Relaxed structures: MgAgBi

Films of MgAgBi with (110) faces were cut to different thicknesses. Each has the bulk's composition, and bare surfaces. The in-plane lattice was held at the bulk's, and all atoms relaxed.

MgAgBi (F-43m), relaxed in r2SCAN:
{"group": "F-43m", "cell": {"a": 6.674}, "sites": [["Ag", "4c", 0.25, 0.25, 0.25], ["Bi", "4b", 0, 0, 0.5], ["Mg", "4a", 0, 0, 0]]}

The (110) surface of MgAgBi (F-43m), 7.0 Å film, relaxed in r2SCAN:
9
Lattice="6.6742 0 0 0 4.7194 0 0 0 17.6903" pbc="T T F"
Bi 6.643 2.36 6.209
Ag 5.103 0 6.604
Mg 3.644 2.36 6.97
Bi 3.072 0 8.845
Mg 6.576 0 8.845
Ag 1.286 2.36 8.845
Mg 3.644 2.36 10.721
Ag 5.103 0 11.086
Bi 6.643 2.36 11.481

The (110) surface of MgAgBi (F-43m), 7.0 Å film, relaxed in PBEsol:
9
Lattice="6.636 0 0 0 4.6923 0 0 0 17.6903" pbc="T T F"
Bi 6.626 2.346 6.246
Ag 5.067 0 6.623
Mg 3.559 2.346 6.903
Bi 3.091 0 8.845
Mg 6.555 0 8.845
Ag 1.324 2.346 8.845
Mg 3.559 2.346 10.788
Ag 5.067 0 11.068
Bi 6.626 2.346 11.444

The (110) surface of MgAgBi (F-43m), 11.7 Å film, relaxed in r2SCAN:
15
Lattice="6.6742 0 0 0 4.7194 0 0 0 22.3807" pbc="T T F"
Bi 0.05 2.36 6.201
Ag 5.184 0 6.571
Mg 3.788 2.36 7.015
Ag 1.447 2.36 8.75
Bi 3.178 0 8.833
Mg 6.607 0 8.831
Ag 4.879 0 11.19
Mg 3.126 2.36 11.19
Bi 6.547 2.36 11.19
Bi 3.178 0 13.548
Mg 6.607 0 13.55
Ag 1.447 2.36 13.631
Mg 3.788 2.36 15.366
Ag 5.184 0 15.81
Bi 0.05 2.36 16.179

The (110) surface of MgAgBi (F-43m), 11.7 Å film, relaxed in PBEsol:
15
Lattice="6.636 0 0 0 4.6923 0 0 0 22.3807" pbc="T T F"
Bi 0.075 2.346 6.282
Ag 5.119 0 6.606
Mg 3.605 2.346 6.851
Bi 3.204 0 8.848
Mg 6.595 0 8.836
Ag 1.49 2.346 8.8
Ag 4.884 0 11.19
Mg 3.159 2.346 11.19
Bi 6.53 2.346 11.19
Bi 3.204 0 13.532
Mg 6.595 0 13.545
Ag 1.49 2.346 13.58
Mg 3.605 2.346 15.53
Ag 5.119 0 15.774
Bi 0.075 2.346 16.099

The (110) surface of MgAgBi (F-43m), 16.4 Å film, relaxed in r2SCAN:
21
Lattice="6.6742 0 0 0 4.7194 0 0 0 27.071" pbc="T T F"
Bi 0.089 2.36 6.204
Ag 5.207 0 6.553
Mg 3.806 2.36 6.979
Bi 3.218 0 8.809
Mg 6.65 0 8.803
Ag 1.491 2.36 8.755
Ag 4.923 0 11.155
Mg 3.212 2.36 11.179
Bi 6.584 2.36 11.181
Bi 3.249 0 13.536
Mg 6.577 0 13.536
Ag 1.573 2.36 13.536
Ag 4.923 0 15.916
Mg 3.212 2.36 15.892
Bi 6.584 2.36 15.89
Bi 3.218 0 18.262
Mg 6.65 0 18.268
Ag 1.491 2.36 18.316
Mg 3.806 2.36 20.092
Ag 5.207 0 20.518
Bi 0.089 2.36 20.867

The (110) surface of MgAgBi (F-43m), 16.4 Å film, relaxed in PBEsol:
21
Lattice="6.636 0 0 0 4.6923 0 0 0 27.071" pbc="T T F"
Bi 0.101 2.346 6.296
Ag 5.147 0 6.602
Mg 3.643 2.346 6.866
Bi 3.224 0 8.835
Mg 6.621 0 8.838
Ag 1.512 2.346 8.818
Ag 4.912 0 11.172
Mg 3.22 2.346 11.18
Bi 6.56 2.346 11.209
Bi 3.25 0 13.536
Mg 6.566 0 13.536
Ag 1.591 2.346 13.536
Ag 4.912 0 15.899
Mg 3.22 2.346 15.891
Bi 6.56 2.346 15.862
Bi 3.224 0 18.236
Mg 6.621 0 18.233
Ag 1.512 2.346 18.253
Mg 3.643 2.346 20.205
Ag 5.147 0 20.469
Bi 0.101 2.346 20.775

The (110) surface of MgAgBi (F-43m), 21.1 Å film, relaxed in r2SCAN:
27
Lattice="6.6742 0 0 0 4.7194 0 0 0 31.7613" pbc="T T F"
Bi 0.111 2.36 6.211
Ag 5.219 0 6.537
Mg 3.806 2.36 6.951
Bi 3.239 0 8.791
Mg 6.672 0 8.784
Ag 1.515 2.36 8.764
Ag 4.945 0 11.132
Mg 3.238 2.36 11.168
Bi 6.603 2.36 11.182
Bi 3.27 0 13.507
Mg 6.604 0 13.516
Ag 1.6 2.36 13.536
Ag 4.937 0 15.881
Mg 3.27 2.36 15.881
Bi 6.602 2.36 15.881
Mg 6.604 0 18.245
Ag 1.6 2.36 18.226
Bi 3.27 0 18.255
Ag 4.945 0 20.63
Mg 3.238 2.36 20.593
Bi 6.603 2.36 20.58
Bi 3.239 0 22.971
Mg 6.672 0 22.978
Ag 1.515 2.36 22.997
Mg 3.806 2.36 24.81
Ag 5.219 0 25.224
Bi 0.111 2.36 25.55

The (110) surface of MgAgBi (F-43m), 21.1 Å film, relaxed in PBEsol:
27
Lattice="6.636 0 0 0 4.6923 0 0 0 31.7613" pbc="T T F"
Bi 0.121 2.346 6.316
Ag 5.159 0 6.599
Mg 3.646 2.346 6.858
Mg 0.002 0 8.833
Bi 3.242 0 8.827
Ag 1.534 2.346 8.838
Ag 4.925 0 11.16
Mg 3.238 2.346 11.186
Bi 6.571 2.346 11.221
Bi 3.265 0 13.521
Mg 6.583 0 13.532
Ag 1.607 2.346 13.551
Ag 4.926 0 15.881
Mg 3.267 2.346 15.881
Bi 6.581 2.346 15.881
Bi 3.265 0 18.24
Mg 6.583 0 18.229
Ag 1.607 2.346 18.211
Bi 6.571 2.346 20.541
Ag 4.925 0 20.601
Mg 3.238 2.346 20.575
Mg 0.002 0 22.929
Bi 3.242 0 22.934
Ag 1.534 2.346 22.923
Mg 3.646 2.346 24.904
Ag 5.159 0 25.163
Bi 0.121 2.346 25.445
